Relaxed structures: Pnma BaCl2(100) on I41/a BaAu2O4(112)

3 cells of BaCl2(100) on 2 of BaAu2O4(112), with [001] along [1-10]; the film is strained by −2.8% and −3.6% in the plane and +3.5% along its normal. The learned potential PET-MAD placed the film on the substrate, for up to three pairs of terminations. DFT then relaxed up to 6 Å on each side of the interface, with the rest of the substrate held and the rest of the film rigid, and the same atoms of each slab alone.

The interface (48 Au, 54 Ba, 60 Cl and 96 O atoms), relaxed in r2SCAN+rVV10:
258
Lattice="0 9.0873 0 -13.7235 0 0 0 0 56" pbc="T T F"
O -13.669 6.757 7.555
O -6.807 6.757 7.555
Au -12.075 5.747 8.131
Au -5.214 5.747 8.131
O -11.758 8.831 8.296
O -4.896 8.831 8.296
O -7.552 2.382 8.352
O -0.69 2.382 8.352
Au -13.545 8.186 8.958
Au -6.683 8.186 8.958
O -8.7 2.078 9.074
O -1.838 2.078 9.074
Ba -11.78 2.261 9.076
Ba -4.918 2.261 9.076
Ba -8.217 4.827 9.108
Ba -1.356 4.827 9.108
Au -10.137 8.091 9.179
Au -3.276 8.091 9.179
O -10.776 4.792 9.346
O -3.915 4.792 9.346
O -8.322 7.433 9.815
O -1.46 7.433 9.815
O -13.398 0.555 10.35
O -6.537 0.555 10.35
Au -8.346 1.225 10.883
Au -1.485 1.225 10.883
O -12.964 3.973 10.851
O -6.102 3.973 10.851
Au -11.763 5.579 10.962
Au -4.901 5.579 10.962
O -10.693 7.257 11.022
O -3.831 7.257 11.022
O -10.227 1.804 11.368
O -3.365 1.804 11.368
O -8.605 4.174 11.851
O -1.743 4.174 11.851
O -12.756 6.395 12.498
O -5.894 6.395 12.498
Ba -12.012 0.013 12.574
Ba -5.151 0.013 12.574
Au -10.323 3.416 12.564
Au -6.902 3.396 12.585
Au -3.461 3.416 12.564
Au -0.04 3.396 12.585
Ba -8.566 6.835 12.582
Ba -1.704 6.835 12.582
O -7.913 0.387 12.681
O -1.051 0.387 12.681
O -12.033 2.657 13.323
O -5.171 2.657 13.323
O -10.426 5.09 13.691
O -3.564 5.09 13.691
Au -8.815 1.136 14.298
Au -1.953 1.136 14.298
O -7.715 2.818 14.327
O -0.853 2.818 14.327
Au -12.246 5.68 14.298
Au -5.384 5.68 14.298
O -9.915 8.541 14.269
O -3.054 8.541 14.269
O -7.204 6.269 14.905
O -0.342 6.269 14.905
O -12.459 8.702 15.273
O -5.597 8.702 15.273
O -9.748 1.886 15.909
O -2.886 1.886 15.909
Ba -12.457 2.272 16
Ba -5.595 2.272 16
Ba -9.026 4.544 16
Ba -2.164 4.544 16
Au -10.741 7.951 16
Au -7.311 7.951 16
Au -3.88 7.951 16
Au -0.449 7.951 16
O -11.735 4.929 16.092
O -4.874 4.929 16.092
O -9.024 7.201 16.728
O -2.162 7.201 16.728
O -7.417 0.546 17.096
O -0.555 0.546 17.096
Au -9.237 1.136 17.703
Au -2.375 1.136 17.703
O -6.907 3.997 17.674
O -0.045 3.997 17.674
Au -12.668 5.68 17.703
Au -5.806 5.68 17.703
O -11.568 7.362 17.732
O -4.706 7.362 17.732
O -11.057 1.726 18.309
O -4.195 1.726 18.309
O -9.45 4.158 18.678
O -2.588 4.158 18.678
O -13.601 6.43 19.314
O -6.739 6.43 19.314
Ba -12.879 0 19.405
Ba -6.017 0 19.405
Au -11.164 3.408 19.405
Au -7.733 3.408 19.405
Au -4.302 3.408 19.405
Au -0.871 3.408 19.405
Ba -9.448 6.816 19.405
Ba -2.586 6.816 19.405
O -8.727 0.386 19.496
O -1.865 0.386 19.496
O -12.877 2.657 20.132
O -6.015 2.657 20.132
O -11.27 5.09 20.501
O -4.408 5.09 20.501
Au -9.659 1.136 21.108
Au -2.798 1.136 21.108
O -8.559 2.818 21.136
O -1.697 2.818 21.136
Au -13.09 5.68 21.108
Au -6.228 5.68 21.108
O -10.76 8.541 21.078
O -3.898 8.541 21.078
O -8.048 6.269 21.714
O -1.187 6.269 21.714
O -13.303 8.702 22.082
O -6.441 8.702 22.082
O -10.575 1.888 22.719
O -3.727 1.899 22.698
Ba -9.883 4.546 22.748
Ba -13.297 2.297 22.826
Ba -6.446 2.272 22.816
Ba -3.026 4.592 22.829
Au -11.586 7.959 22.809
Au -8.149 7.952 22.811
Au -4.723 7.959 22.828
Au -1.295 7.952 22.807
O -12.537 4.983 22.906
O -5.742 4.96 22.911
O -9.87 7.197 23.514
O -3.01 7.233 23.567
O -8.252 0.534 23.917
O -1.385 0.547 23.883
Au -3.222 1.089 24.45
O -7.813 4.047 24.431
O -0.858 4.053 24.392
Au -10.095 1.081 24.486
Au -13.578 5.734 24.468
Au -6.704 5.748 24.514
O -12.388 7.365 24.546
O -5.53 7.38 24.581
O -11.925 1.651 25.108
O -5.043 1.655 25.077
O -10.378 4.029 25.391
O -3.398 4.131 25.457
O -0.897 6.483 25.907
Au -5.169 3.428 26.049
O -7.634 6.439 26.1
Ba -10.226 6.57 26.138
O -9.609 0.239 26.207
O -2.712 0.301 26.217
Au -12.05 3.344 26.245
Au -1.736 3.283 26.16
Au -8.611 3.456 26.153
Ba -0.048 8.941 26.232
Ba -6.777 9.061 26.375
Ba -3.417 6.764 26.525
O -0.033 2.534 26.83
O -6.886 2.767 26.842
O -5.396 5.096 26.99
O -12.03 4.942 27.349
Au -3.289 1.611 27.579
Au -10.802 0.281 27.75
O -4.706 0.271 28.118
Cl -9.498 3.028 28.277
Ba -6.909 4.677 28.987
Cl -4.063 3.171 29.104
Cl -0.983 7.472 29.123
Cl -9.167 6.806 29.185
O -11.792 0.153 29.358
Cl -0.566 3.688 29.362
Cl -4.738 6.702 29.574
Ba -11.999 5.503 29.937
Ba -4.779 0.437 30.778
Ba -0.028 0.914 30.785
Ba -9.523 0.39 30.908
Cl -7.15 2.332 30.961
Ba -2.528 5.256 31.072
Cl -11.383 2.8 31.33
Cl -2.531 2.296 31.783
Cl -11.739 7.785 32.348
Cl -7.101 7.923 32.368
Cl -2.476 7.951 32.542
Cl -0.196 4.875 33.05
Cl -4.715 4.79 33.186
Cl -9.323 4.778 33.319
Cl -9.367 1.257 33.804
Cl -4.848 1.261 33.843
Cl -0.108 1.273 33.835
Ba -11.63 3.001 34.803
Ba -7.056 3.001 34.803
Ba -2.481 3.001 34.803
Ba -9.343 7.545 34.805
Ba -4.768 7.545 34.805
Ba -0.194 7.545 34.805
Cl -11.63 5.829 35.722
Cl -7.055 5.829 35.722
Cl -2.481 5.829 35.722
Cl -11.63 0.362 36.572
Cl -7.055 0.362 36.572
Cl -2.481 0.362 36.572
Cl -9.343 3.443 37.084
Cl -4.769 3.443 37.084
Cl -0.194 3.443 37.084
Cl -9.343 7.063 37.934
Cl -4.768 7.063 37.934
Cl -0.193 7.063 37.934
Ba -9.343 0.805 38.852
Ba -4.768 0.805 38.852
Ba -0.194 0.805 38.852
Ba -11.63 5.348 38.851
Ba -7.056 5.348 38.851
Ba -2.481 5.348 38.851
Cl -11.63 2.52 39.769
Cl -7.055 2.52 39.769
Cl -2.481 2.52 39.769
Cl -11.63 7.987 40.62
Cl -7.056 7.987 40.62
Cl -2.481 7.987 40.62
Cl -9.343 4.906 41.132
Cl -4.768 4.906 41.132
Cl -0.194 4.906 41.132
Cl -9.342 1.286 41.982
Cl -4.768 1.286 41.982
Cl -0.193 1.286 41.982
Ba -11.63 3.001 42.898
Ba -7.056 3.001 42.898
Ba -2.481 3.001 42.898
Ba -9.343 7.545 42.901
Ba -4.768 7.545 42.901
Ba -0.194 7.545 42.901
Cl -11.63 5.809 43.789
Cl -7.055 5.809 43.789
Cl -2.481 5.809 43.789
Cl -11.629 0.395 44.691
Cl -7.054 0.395 44.691
Cl -2.48 0.395 44.691
Cl -9.341 3.405 45.305
Cl -4.766 3.405 45.305
Cl -0.192 3.405 45.305
Cl -9.343 7.005 45.973
Cl -4.769 7.005 45.973
Cl -0.194 7.005 45.973
Ba -11.63 5.306 46.85
Ba -7.056 5.306 46.85
Ba -2.481 5.306 46.85
Ba -9.343 0.733 47.162
Ba -4.769 0.733 47.162
Ba -0.194 0.733 47.162
Cl -11.627 2.624 48.248
Cl -7.052 2.624 48.248
Cl -2.477 2.624 48.248
Cl -11.629 8.016 48.423
Cl -7.054 8.016 48.423
Cl -2.48 8.016 48.423

The strained slab of Pnma BaCl2(100) alone (30 Ba and 60 Cl atoms), relaxed in r2SCAN+rVV10:
90
Lattice="0 9.0873 0 -13.7235 0 0 0 0 33.6" pbc="T T F"
Cl -9.373 3.493 7.228
Cl -4.799 3.493 7.228
Cl -0.224 3.493 7.228
Cl -9.376 7.189 7.408
Cl -4.801 7.189 7.408
Cl -0.227 7.189 7.408
Ba -11.664 5.301 8.492
Ba -7.089 5.301 8.492
Ba -2.515 5.301 8.492
Ba -9.374 0.783 8.804
Ba -4.799 0.783 8.804
Ba -0.225 0.783 8.804
Cl -11.661 2.484 9.679
Cl -7.087 2.484 9.679
Cl -2.512 2.484 9.679
Cl -11.663 7.974 10.351
Cl -7.089 7.974 10.351
Cl -2.514 7.974 10.351
Cl -9.377 4.961 10.961
Cl -4.802 4.961 10.961
Cl -0.228 4.961 10.961
Cl -9.374 1.289 11.863
Cl -4.799 1.289 11.863
Cl -0.225 1.289 11.863
Ba -11.663 3.026 12.752
Ba -7.089 3.026 12.752
Ba -2.514 3.026 12.752
Ba -9.376 7.57 12.755
Ba -4.802 7.57 12.755
Ba -0.227 7.57 12.755
Cl -11.663 5.854 13.671
Cl -7.089 5.854 13.671
Cl -2.514 5.854 13.671
Cl -11.663 0.387 14.521
Cl -7.089 0.387 14.521
Cl -2.514 0.387 14.521
Cl -9.377 3.469 15.033
Cl -4.802 3.469 15.033
Cl -0.228 3.469 15.033
Cl -9.376 7.088 15.884
Cl -4.801 7.088 15.884
Cl -0.227 7.088 15.884
Ba -9.376 0.83 16.802
Ba -4.802 0.83 16.802
Ba -0.227 0.83 16.802
Ba -11.663 5.373 16.8
Ba -7.089 5.373 16.8
Ba -2.514 5.373 16.8
Cl -11.663 2.545 17.719
Cl -7.088 2.545 17.719
Cl -2.514 2.545 17.719
Cl -11.663 8.012 18.569
Cl -7.089 8.012 18.569
Cl -2.514 8.012 18.569
Cl -9.376 4.931 19.081
Cl -4.801 4.931 19.081
Cl -0.227 4.931 19.081
Cl -9.376 1.311 19.931
Cl -4.801 1.311 19.931
Cl -0.227 1.311 19.931
Ba -11.663 3.026 20.848
Ba -7.089 3.026 20.848
Ba -2.514 3.026 20.848
Ba -9.376 7.57 20.85
Ba -4.802 7.57 20.85
Ba -0.227 7.57 20.85
Cl -11.663 5.834 21.739
Cl -7.088 5.834 21.739
Cl -2.514 5.834 21.739
Cl -11.662 0.42 22.64
Cl -7.088 0.42 22.64
Cl -2.513 0.42 22.64
Cl -9.374 3.43 23.255
Cl -4.8 3.43 23.255
Cl -0.225 3.43 23.255
Cl -9.377 7.03 23.922
Cl -4.802 7.03 23.922
Cl -0.228 7.03 23.922
Ba -11.664 5.331 24.799
Ba -7.089 5.331 24.799
Ba -2.515 5.331 24.799
Ba -9.376 0.758 25.111
Ba -4.802 0.758 25.111
Ba -0.227 0.758 25.111
Cl -11.66 2.649 26.197
Cl -7.085 2.649 26.197
Cl -2.511 2.649 26.197
Cl -11.662 8.041 26.372
Cl -7.088 8.041 26.372
Cl -2.513 8.041 26.372
